Relaxed structures from a DFT study of an O vacancy near the interface of amorphous HfO2 on amorphous InGa3Zn2O8

They can include metastable forms and reference structures, such as a clean host or a free molecule. Learned potentials proposed many of the starting structures, and made any amorphous part.

A reaction's end (Ga30HHf40In10O159Zn20, charge +1), relaxed in r2SCAN:
260
Lattice="11 0 0 0 11 0 0 0 25.96" pbc="T T T"
O 6.256 8.39 0.071
Ga 0.88 4.842 0.173
O 0.598 1.309 0.398
O 4.46 5.797 0.621
Ga 1.835 9.335 0.599
O 0.408 8.172 0.89
O 3.449 8.417 0.89
H 4.499 10.731 0.882
O 10.313 5.859 0.951
Zn 4.901 2.28 1.107
In 9.762 2.396 1.088
O 7.741 9.937 1.353
O 1.845 5.487 1.659
Zn 7.331 0.809 1.759
O 7.161 5.734 1.811
Zn 7.072 7.9 1.812
In 9.82 9.758 1.838
O 1.117 10.368 1.994
Ga 1.448 1.257 2.123
O 3.27 1.939 2.094
Ga 4.562 9.685 2.127
O 6.442 2.542 2.246
Ga 0.568 6.773 2.268
O 0.707 3.001 2.392
In 3.542 6.672 2.38
O 8.982 7.731 2.351
O 9.391 0.847 2.52
Ga 8.95 5.639 2.526
O 9.093 3.735 2.612
Zn 2.623 3.776 2.716
Zn 6.044 4.423 2.8
O 5.256 8.011 2.875
O 5.823 0.007 3.014
O 1.817 7.835 3.096
O 4.226 4.823 3.388
O 3.425 10.111 3.52
O 10.649 5.825 3.567
Zn 4.137 0.95 3.699
Ga 1.597 9.613 3.746
Zn 7.946 2.704 3.796
Ga 0.116 4.045 3.844
O 10.338 9.586 3.971
O 1.256 0.748 4.092
O 8.251 6.021 4.318
In 10.176 0.704 4.547
In 9.082 7.928 4.518
Ga 6.793 10.62 4.497
O 1.862 4.206 4.582
Ga 5.444 7.86 4.737
O 7.118 8.853 4.716
O 6.59 3.678 4.824
O 3.488 6.846 4.901
O 8.08 0.958 4.97
O 10.189 2.943 5.021
O 3.763 2.008 5.195
Ga 3.412 5.005 5.181
Ga 7.264 5.2 5.57
O 1.638 9.25 5.59
O 5.931 6.422 5.73
O 5.908 0.221 5.991
In 1.994 1.303 6.007
Zn 5.152 2.927 6.094
Ga 2.777 7.969 6.149
O 4.588 8.665 6.356
O 9.76 7.888 6.478
O 10.876 0.304 6.572
Zn 0.062 9.282 6.714
Ga 7.489 1.053 6.817
Ga 10.465 3.38 6.797
O 4.113 4.494 6.826
Ga 4.766 10.354 7.121
O 1.103 2.678 7.289
O 10.545 5.125 7.307
O 7.964 5.152 7.274
O 3.062 0.02 7.375
Zn 5.678 7.207 7.43
O 6.369 2.356 7.503
O 9.134 2.28 7.584
Ga 9.141 6.599 7.638
O 2.034 7.414 7.731
O 8.366 10.706 7.783
Ga 9.977 0.588 8.227
O 7.428 7.616 8.237
Zn 0.933 5.856 8.31
O 5.824 10.419 8.605
In 7.737 3.582 8.686
O 0.404 9.819 8.672
Ga 4.226 4.643 8.771
O 4.556 6.626 8.883
Ga 7.47 9.391 8.866
Ga 2.219 10.336 8.885
Zn 1.773 2.653 9.021
Zn 5.462 1.555 9.148
O 3.787 2.848 9.135
O 10.219 6.889 9.226
Ga 2.866 7.376 9.463
O 3.493 9.17 9.538
O 6.033 4.595 9.584
O 2.381 5.448 9.609
O 1.954 0.771 9.956
Ga 10.735 8.688 10.035
O 9.922 0.987 10.052
O 7.185 2.016 10.051
O 8.956 9.311 10.14
In 6.33 6.617 10.202
O 8.873 4.149 10.452
O 6.429 8.815 10.476
O 1.364 7.843 10.609
Ga 9.562 5.865 10.693
Ga 4.879 9.887 10.67
O 4.847 0.709 10.762
O 1.135 3.128 10.757
Ga 8.31 0.91 11.01
Zn 0.512 0.445 11.158
In 3.316 1.984 11.212
O 8.15 6.845 11.196
Ga 1.846 4.787 11.421
Zn 7.194 3.453 11.526
O 3.545 4.011 11.689
O 10.984 5.314 11.691
Ga 7.954 8.789 11.697
O 5.056 6.688 11.855
O 0.091 9.603 11.862
In 10.256 3.137 12.02
O 7.694 10.663 12.21
O 4.516 9.378 12.382
O 8.318 2.096 12.489
Ga 4.722 5.068 12.526
Ga 1.138 8.038 12.502
O 10.948 1.286 12.818
O 2.11 6.317 12.832
O 2.775 0.922 12.915
O 6.238 4.139 12.959
Zn 5.678 8.056 13.186
O 1.274 3.71 13.331
O 10.581 7.4 13.396
O 7.582 8.23 13.387
Zn 10.345 10.405 13.464
Zn 3.45 10.216 13.632
O 9.697 4.195 13.811
Hf 0.243 5.515 13.873
Hf 7.394 0.807 14.08
Hf 1.531 1.924 14.104
O 2.099 8.622 14.062
O 4.295 5.243 14.373
Zn 8.906 7.431 14.536
O 5.7 2.028 14.687
Hf 3.165 6.92 14.712
O 8.903 10.68 14.737
Hf 5.747 4.021 15.026
O 4.9 7.949 14.962
O 0.515 10.817 15.049
O 8.434 2.14 15.337
O 6.101 10.622 15.262
O 1.647 5.665 15.378
O 2.995 2.431 15.492
O 3.287 10.577 15.527
O 7.328 5.073 15.584
O 10.057 5.959 15.612
O 0.351 2.22 15.754
Hf 9.127 4.086 15.81
Hf 9.911 0.858 16.112
Hf 4.574 1.001 16.101
Hf 1.546 9.474 16.143
O 7.922 7.88 16.156
Hf 6.145 8.87 16.41
O 2.677 7.683 16.598
O 10.968 8.125 16.694
O 5.394 3.951 17.008
Hf 1.799 3.008 17.144
O 10.935 4.136 17.069
Hf 0.663 6.225 17.081
O 5.449 7.196 17.542
O 10.086 10.396 17.509
O 5.924 1.224 17.603
O 8.418 4.28 17.722
Hf 9.108 8.507 17.727
Hf 6.832 5.643 17.784
O 9.482 1.839 17.897
O 3.467 1.891 17.883
O 4.914 9.726 17.919
O 7.463 9.712 17.888
O 2.097 10.128 17.888
O 2.166 4.834 18.025
Hf 3.666 8.088 18.416
O 1.014 1.82 18.571
O 8.217 6.859 18.678
Hf 5.249 2.867 18.782
Hf 10.026 3.654 18.904
O 10.729 5.773 18.916
O 1.625 7.515 18.963
Hf 6.351 10.945 19.189
Hf 10.001 0.415 19.27
Hf 2.626 0.529 19.311
O 6.03 4.802 19.398
O 10.106 8.457 19.535
O 3.813 6.501 19.69
O 6.872 2.12 19.803
Hf 1.75 5.623 19.92
O 4.589 0.953 19.981
O 3.201 9.431 20.067
O 8.285 10.811 20.126
O 0.717 10.806 20.196
O 8.826 4.537 20.278
O 4.138 3.471 20.406
O 0.688 3.911 20.354
Hf 9.427 6.519 20.44
O 9.804 2.088 20.483
Hf 0.951 8.779 20.464
O 6.064 9.731 20.912
O 2.328 1.617 21.141
Hf 4.734 5.343 21.162
Hf 7.61 3.241 21.291
O 0.376 6.828 21.262
O 7.992 7.677 21.317
Hf 0.521 2.293 21.536
O 2.625 5.608 21.741
Hf 4.313 9.008 21.83
Hf 7.981 9.62 21.801
O 10.122 9.473 21.93
Hf 4.19 2.061 21.958
O 6.635 4.893 21.967
O 5.269 7.179 22.03
O 2.241 8.467 22.132
O 6.207 2.111 22.539
O 9.136 5.733 22.497
O 4.182 10.968 22.471
O 4.248 4.005 22.875
O 8.689 2.815 22.967
Hf 7.236 6.646 22.973
Hf 1.597 6.792 23.054
O 0.452 3.438 23.159
O 0.407 0.884 23.265
O 7.181 8.676 23.537
O 8.508 10.82 23.487
Hf 10.49 10.168 23.697
Hf 9.639 4.388 23.903
O 3.177 1.755 23.967
O 0.341 8.285 24.012
O 4.277 8.953 23.971
O 3.089 6.38 24.344
Hf 7.143 2.185 24.413
Hf 3.985 10.909 24.435
O 0.303 5.811 24.504
O 5.807 5.96 24.454
Hf 1.274 2.141 24.673
Hf 4.119 4.514 24.77
O 8.459 6.517 24.797
O 5.974 0.324 24.886
O 8.017 3.908 25.091
Hf 7.457 9.925 25.204
O 2.151 10.438 25.162
Hf 4.623 7.461 25.312
O 5.441 3.048 25.402
Hf 10.168 7.354 25.39
O 10.678 3.497 25.543
O 2.328 3.805 25.463
O 9.512 9.392 25.459
O 8.229 1.255 25.897
Zn 7.092 5.403 25.894

A reaction's end (Ga30HHf40In10O159Zn20, charge +1), relaxed in r2SCAN:
260
Lattice="11 0 0 0 11 0 0 0 25.96" pbc="T T T"
Ga 0.958 4.767 0.173
O 3.285 8.198 0.323
O 4.561 5.694 0.37
O 0.575 1.193 0.515
Ga 1.808 9.429 0.515
H 3.951 8.884 0.677
O 10.463 5.884 0.961
O 0.298 8.375 0.995
In 9.787 2.347 1.106
Zn 5.013 2.264 1.172
O 7.618 9.842 1.331
O 1.944 5.475 1.598
Zn 6.959 7.743 1.733
Zn 7.389 0.788 1.752
O 7.2 5.633 1.83
In 9.66 9.646 1.888
In 3.722 6.607 2.061
O 1.659 10.37 2.091
Ga 1.554 1.251 2.188
O 3.394 1.934 2.174
O 6.61 2.616 2.194
Ga 4.786 9.869 2.206
Ga 0.718 6.785 2.274
O 8.869 7.643 2.344
O 0.815 3.008 2.389
O 9.386 0.79 2.505
O 9.236 3.747 2.643
Ga 9.005 5.657 2.561
Zn 2.687 3.776 2.762
O 5.263 7.894 2.833
Zn 6.077 4.395 2.894
O 2.106 7.818 2.899
O 5.965 0.187 3.084
O 4.256 4.883 3.373
O 10.747 5.872 3.544
Ga 2.033 9.52 3.732
Zn 4.223 0.976 3.809
Zn 8.028 2.727 3.822
Ga 0.138 4.051 3.815
O 3.829 10.002 3.924
O 10.097 9.58 3.977
O 1.296 0.755 4.116
O 8.363 5.938 4.385
In 10.211 0.652 4.536
O 1.885 4.226 4.597
In 8.924 7.932 4.553
Ga 6.835 10.648 4.585
Ga 5.264 7.887 4.715
O 6.992 8.861 4.733
O 6.613 3.675 4.836
O 8.129 0.989 5.019
O 10.23 2.941 5.016
O 3.464 6.903 5.008
O 3.769 2.063 5.25
Ga 3.413 5.069 5.176
O 1.578 9.138 5.496
Ga 7.24 5.221 5.587
O 5.946 6.476 5.691
In 1.987 1.357 6.017
O 5.931 0.269 6.054
Zn 5.158 2.975 6.137
Ga 2.759 7.997 6.271
O 9.695 7.913 6.496
O 4.561 8.67 6.474
O 10.886 0.302 6.577
Zn 0.022 9.29 6.65
Ga 10.458 3.397 6.789
O 4.129 4.547 6.832
Ga 7.527 1.117 6.852
Ga 4.758 10.385 7.139
O 1.089 2.704 7.308
O 10.511 5.134 7.344
O 7.919 5.188 7.304
O 3.019 -0.001 7.353
Zn 5.669 7.212 7.412
O 6.375 2.404 7.532
O 9.136 2.289 7.594
Ga 9.115 6.619 7.656
O 1.96 7.472 7.817
O 8.352 10.727 7.817
Ga 9.992 0.566 8.243
O 7.395 7.636 8.275
Zn 0.893 5.874 8.353
In 7.747 3.611 8.698
O 0.364 9.843 8.674
O 5.785 10.457 8.658
Ga 4.228 4.666 8.773
O 4.532 6.635 8.886
Ga 7.444 9.418 8.888
Ga 2.188 10.344 8.882
Zn 1.757 2.674 9.036
O 3.773 2.877 9.145
Zn 5.457 1.584 9.164
O 10.19 6.909 9.248
Ga 2.852 7.393 9.512
O 6.028 4.609 9.625
O 2.352 5.472 9.639
O 3.459 9.195 9.573
O 1.942 0.786 9.955
O 7.192 2.026 10.044
Ga 10.713 8.707 10.042
O 9.919 1.004 10.065
In 6.312 6.65 10.195
O 8.936 9.324 10.161
O 8.864 4.173 10.467
O 6.409 8.844 10.502
O 1.332 7.862 10.642
Ga 9.536 5.893 10.716
Ga 4.864 9.936 10.663
O 4.852 0.762 10.804
O 1.103 3.141 10.767
Ga 8.306 0.927 11.016
Zn 0.508 0.461 11.173
In 3.293 2.003 11.224
O 8.12 6.86 11.229
Ga 1.812 4.798 11.425
Zn 7.138 3.469 11.492
O 3.503 4.023 11.721
O 10.966 5.342 11.706
Ga 7.931 8.803 11.715
O 5.002 6.726 11.832
O 0.066 9.625 11.886
In 10.214 3.162 12.012
O 7.701 10.68 12.223
O 4.495 9.43 12.381
O 8.262 2.125 12.494
Ga 4.683 5.108 12.514
Ga 1.101 8.059 12.524
O 10.878 1.303 12.816
O 2.698 0.922 12.904
O 6.209 4.182 12.928
O 2.081 6.336 12.87
Zn 5.631 8.084 13.164
O 1.228 3.716 13.337
O 10.548 7.414 13.422
O 7.536 8.251 13.409
Zn 10.279 10.426 13.46
Zn 3.412 10.237 13.632
O 9.658 4.234 13.801
Hf 0.229 5.528 13.883
Hf 7.351 0.841 14.063
Hf 1.457 1.923 14.098
O 2.067 8.637 14.083
O 4.287 5.275 14.373
Zn 8.854 7.408 14.529
O 5.642 2.049 14.657
Hf 3.14 6.936 14.74
O 8.849 10.697 14.746
O 4.862 7.986 14.948
Hf 5.752 4.046 14.979
O 0.471 10.848 15.057
O 8.378 2.164 15.329
O 6.056 10.655 15.254
O 1.64 5.633 15.409
O 2.912 2.411 15.493
O 7.329 5.111 15.541
O 3.254 10.586 15.536
O 10.06 5.967 15.632
O 0.247 2.274 15.729
Hf 9.121 4.094 15.796
Hf 9.853 0.868 16.106
Hf 4.534 1.027 16.094
Hf 1.515 9.491 16.135
O 7.87 7.865 16.164
Hf 6.115 8.909 16.38
O 2.623 7.686 16.621
O 10.947 8.131 16.726
O 5.369 3.983 16.953
Hf 1.743 3.016 17.131
O 10.916 4.152 17.106
Hf 0.676 6.254 17.085
O 5.382 7.26 17.505
O 10.043 10.402 17.503
O 5.9 1.274 17.583
O 8.359 4.295 17.687
Hf 6.8 5.72 17.706
Hf 9.073 8.515 17.72
O 9.392 1.829 17.897
O 3.428 1.938 17.882
O 7.423 9.736 17.874
O 4.872 9.827 17.895
O 2.027 10.147 17.889
O 2.163 4.828 18.105
O 0.943 1.817 18.531
Hf 3.689 8.227 18.458
Hf 5.212 2.937 18.741
O 8.189 6.873 18.655
Hf 9.928 3.619 18.881
O 10.684 5.774 18.912
O 1.754 7.425 19.074
Hf 6.321 0.002 19.172
Hf 9.94 0.4 19.268
Hf 2.569 0.572 19.318
O 5.874 4.957 19.291
O 10.105 8.439 19.514
O 6.84 2.178 19.773
O 4.566 1.019 19.945
Hf 1.544 5.473 19.956
O 4.357 7.307 20.128
O 3.066 9.594 20.055
O 8.239 10.789 20.136
O 8.74 4.531 20.217
O 0.629 10.839 20.253
O 4.118 3.561 20.362
O 0.518 3.843 20.419
Hf 9.374 6.486 20.424
O 9.698 2.063 20.493
Hf 0.946 8.772 20.45
O 6.031 9.708 20.883
O 2.275 1.688 21.108
Hf 4.798 5.43 21.132
Hf 7.652 3.167 21.31
O 0.321 6.786 21.28
O 7.914 7.58 21.292
Hf 0.432 2.171 21.603
O 2.687 5.719 21.554
Hf 4.284 8.887 21.684
O 6.662 4.873 21.845
Hf 7.906 9.537 21.783
Hf 4.187 2.092 21.882
O 10.042 9.357 21.948
O 2.193 8.448 22.095
O 4.125 10.97 22.324
O 6.221 2.092 22.524
O 9.18 5.601 22.463
O 5.22 7.072 22.509
O 4.268 4.021 22.788
O 8.746 2.741 22.981
Hf 7.354 6.496 23.018
Hf 1.585 6.766 23.022
O 0.501 3.323 23.204
O 0.34 0.784 23.306
O 7.243 8.53 23.535
O 8.395 10.78 23.457
Hf 10.374 10.085 23.694
O 4.237 8.987 23.822
O 3.219 1.812 23.877
Hf 9.695 4.314 23.956
O 0.424 8.285 24.093
O 3.091 6.178 24.209
Hf 4.019 10.921 24.27
Hf 7.222 2.045 24.399
O 6.001 5.631 24.382
O 0.345 5.758 24.487
Hf 1.322 1.959 24.745
Hf 4.135 4.291 24.731
O 8.587 6.334 24.796
Hf 4.766 7.264 24.754
O 5.952 0.233 24.862
O 8.111 3.744 25.152
Hf 7.367 9.779 25.211
O 2.199 10.668 25.167
O 5.501 2.898 25.384
Hf 10.213 7.297 25.429
O 9.399 9.256 25.39
O 2.358 3.644 25.517
O 10.751 3.417 25.574
O 8.269 1.13 25.9
O 6.204 8.181 25.897
Zn 7.063 5.166 25.957

A reaction's end (Ga30HHf40In10O159Zn20, charge +1), relaxed in r2SCAN:
260
Lattice="11 0 0 0 11 0 0 0 25.96" pbc="T T T"
O 6.327 8.377 0.022
Ga 0.891 4.864 0.161
O 0.609 1.339 0.393
H 4.255 0.385 0.576
Ga 1.833 9.405 0.571
O 0.679 7.991 0.727
O 4.499 5.86 0.791
Zn 4.73 1.943 0.926
O 10.284 5.855 0.947
O 3.605 8.763 0.906
In 9.745 2.454 1.086
O 7.668 9.993 1.34
Zn 7.263 0.888 1.675
O 1.83 5.463 1.693
O 7.179 5.854 1.708
Zn 7.111 7.949 1.779
In 9.751 9.861 1.84
O 0.992 10.352 1.951
Zn 5.735 4.561 2.127
Ga 1.356 1.285 2.152
O 3.125 1.996 2.161
O 6.188 2.565 2.154
Ga 0.53 6.771 2.236
O 9.059 7.804 2.31
Ga 4.5 9.616 2.341
O 0.559 3.023 2.411
O 9.325 0.888 2.49
O 8.875 3.727 2.535
Ga 8.905 5.607 2.513
In 3.47 6.663 2.547
Zn 2.591 3.797 2.714
O 5.701 10.978 2.942
O 5.222 7.968 2.951
O 1.757 7.864 3.096
O 4.236 4.797 3.399
O 3.279 10.204 3.535
Zn 7.582 2.83 3.633
O 10.594 5.822 3.556
Zn 4.039 1.051 3.687
Ga 1.443 9.645 3.76
Ga 0.135 4.076 3.905
O 10.318 9.635 3.984
O 1.154 0.754 4.081
O 8.156 6.051 4.266
Ga 6.737 10.624 4.437
In 10.074 0.804 4.534
In 9.106 7.918 4.486
O 1.868 4.22 4.58
O 7.131 8.866 4.658
Ga 5.523 7.827 4.786
O 7.993 0.95 4.916
O 3.428 6.796 4.895
O 10.184 2.981 5.039
O 6.611 3.537 5.081
Ga 3.442 4.957 5.204
O 3.685 1.997 5.26
Ga 7.25 5.152 5.551
O 1.594 9.235 5.594
O 5.901 6.367 5.762
O 5.842 0.195 5.937
In 1.916 1.244 6.026
Ga 2.745 7.952 6.13
Zn 5.085 2.882 6.182
O 4.573 8.63 6.33
O 9.734 7.878 6.457
O 10.821 0.309 6.556
Zn 0.014 9.293 6.714
Ga 7.431 1.046 6.763
Ga 10.435 3.389 6.816
O 4.077 4.482 6.875
Ga 4.733 10.326 7.098
O 1.058 2.65 7.309
O 7.962 5.148 7.27
O 10.547 5.14 7.287
O 3.025 10.972 7.37
Zn 5.653 7.163 7.458
O 6.316 2.277 7.566
O 9.091 2.286 7.569
Ga 9.124 6.593 7.631
O 2.039 7.399 7.73
O 8.321 10.713 7.759
Ga 9.922 0.608 8.21
O 7.41 7.61 8.233
Zn 0.929 5.851 8.305
O 5.791 10.379 8.58
In 7.694 3.567 8.675
O 0.389 9.801 8.664
Ga 4.199 4.626 8.814
O 4.542 6.615 8.919
Ga 7.445 9.386 8.854
Ga 2.199 10.309 8.895
Zn 1.76 2.635 9.025
Zn 5.462 1.488 9.175
O 3.768 2.824 9.157
O 10.205 6.885 9.217
Ga 2.849 7.363 9.469
O 6.018 4.588 9.595
O 2.366 5.433 9.616
O 3.472 9.152 9.56
O 1.948 0.751 9.961
O 9.906 0.984 10.039
Ga 10.716 8.68 10.027
O 7.172 2.013 10.078
O 8.938 9.314 10.128
In 6.33 6.609 10.216
O 8.863 4.144 10.439
O 6.42 8.811 10.482
O 1.342 7.831 10.608
Ga 9.557 5.855 10.684
Ga 4.856 9.851 10.691
O 4.839 0.671 10.783
O 1.126 3.114 10.764
Ga 8.305 0.906 11.016
Zn 0.492 0.441 11.145
In 3.314 1.969 11.209
O 8.154 6.845 11.197
Ga 1.841 4.771 11.432
Zn 7.198 3.451 11.53
O 3.549 4.003 11.684
O 10.977 5.309 11.691
Ga 7.95 8.79 11.695
O 5.069 6.675 11.876
O 0.08 9.598 11.859
In 10.252 3.135 12.017
O 7.695 10.66 12.219
O 4.499 9.341 12.4
O 8.329 2.092 12.498
Ga 4.722 5.052 12.534
Ga 1.135 8.037 12.501
O 10.958 1.284 12.815
O 2.112 6.317 12.83
O 2.79 0.923 12.925
O 6.245 4.132 12.967
Zn 5.689 8.041 13.203
O 1.287 3.716 13.324
O 10.584 7.399 13.401
O 7.59 8.229 13.391
Zn 10.357 10.406 13.466
Zn 3.451 10.215 13.638
O 9.707 4.191 13.814
Hf 0.249 5.516 13.872
Hf 7.405 0.806 14.085
Hf 1.538 1.928 14.099
O 2.095 8.618 14.069
O 4.302 5.235 14.382
Zn 8.915 7.431 14.539
O 5.712 2.027 14.698
Hf 3.174 6.918 14.711
O 8.917 10.679 14.74
Hf 5.763 4.022 15.031
O 4.911 7.941 14.978
O 0.534 10.825 15.05
O 8.444 2.139 15.34
O 6.114 10.619 15.264
O 1.661 5.659 15.374
O 3.003 2.422 15.495
O 3.3 10.569 15.533
O 7.348 5.073 15.587
O 10.076 5.955 15.616
O 0.356 2.235 15.744
Hf 9.147 4.081 15.812
Hf 9.928 0.861 16.106
Hf 4.59 0.992 16.106
Hf 1.557 9.472 16.144
O 7.941 7.874 16.166
Hf 6.164 8.871 16.415
O 2.684 7.674 16.601
O 10.984 8.123 16.698
O 5.414 3.966 17.018
Hf 1.818 3.01 17.141
O 10.959 4.139 17.074
Hf 0.687 6.224 17.079
O 10.121 10.397 17.501
O 5.947 1.229 17.603
O 5.472 7.205 17.555
O 8.44 4.287 17.724
Hf 9.132 8.509 17.733
Hf 6.856 5.651 17.783
O 9.506 1.846 17.889
O 3.492 1.895 17.886
O 4.938 9.737 17.917
O 7.491 9.718 17.887
O 2.143 10.101 17.893
O 2.188 4.838 18.024
Hf 3.68 8.102 18.416
O 1.037 1.802 18.555
O 8.241 6.863 18.686
Hf 5.274 2.868 18.78
Hf 10.049 3.66 18.903
O 10.756 5.781 18.917
O 1.65 7.526 18.982
Hf 6.391 10.953 19.193
Hf 10.052 0.427 19.255
Hf 2.663 0.519 19.302
O 6.068 4.802 19.408
O 10.133 8.46 19.541
O 3.836 6.495 19.679
O 6.902 2.123 19.799
Hf 1.779 5.634 19.921
O 4.62 0.955 19.985
O 3.248 9.433 20.082
O 8.333 10.825 20.115
O 0.764 10.809 20.18
O 0.724 3.917 20.34
O 8.851 4.542 20.273
O 4.17 3.474 20.409
Hf 9.462 6.521 20.438
O 9.845 2.094 20.47
Hf 0.971 8.789 20.489
O 6.117 9.752 20.918
O 2.358 1.617 21.124
Hf 4.757 5.351 21.145
Hf 7.62 3.264 21.281
O 0.407 6.825 21.274
O 8.043 7.7 21.319
Hf 0.555 2.299 21.524
O 2.662 5.624 21.751
Hf 4.363 9.031 21.839
Hf 8.063 9.643 21.794
O 10.213 9.513 21.917
Hf 4.209 2.045 21.953
O 6.644 4.912 21.982
O 5.301 7.189 22.015
O 2.28 8.475 22.15
O 6.22 2.136 22.526
O 9.144 5.733 22.477
O 4.215 10.975 22.488
O 8.698 2.819 22.949
O 4.251 4.002 22.876
Hf 7.247 6.685 22.946
O 0.479 3.465 23.137
Hf 1.633 6.8 23.066
O 0.434 0.927 23.24
O 7.187 8.72 23.497
O 8.62 10.787 23.502
Hf 10.596 10.182 23.713
Hf 9.677 4.39 23.86
O 0.313 8.256 23.949
O 3.182 1.753 23.965
O 4.301 8.944 23.998
Hf 7.119 2.236 24.406
O 3.103 6.405 24.426
O 0.32 5.813 24.496
O 5.784 5.992 24.486
Hf 3.961 10.902 24.462
Hf 1.284 2.168 24.669
Hf 4.141 4.524 24.735
O 8.482 6.609 24.74
O 6.03 0.306 24.782
O 2.032 10.399 25.026
O 8.043 3.953 25.055
Hf 7.496 9.953 25.159
O 5.438 3.08 25.404
Hf 10.208 7.384 25.392
Hf 4.641 7.494 25.379
O 10.692 3.513 25.526
O 2.35 3.83 25.456
O 9.6 9.432 25.54
Zn 7.212 5.507 25.802
O 8.215 1.301 25.877
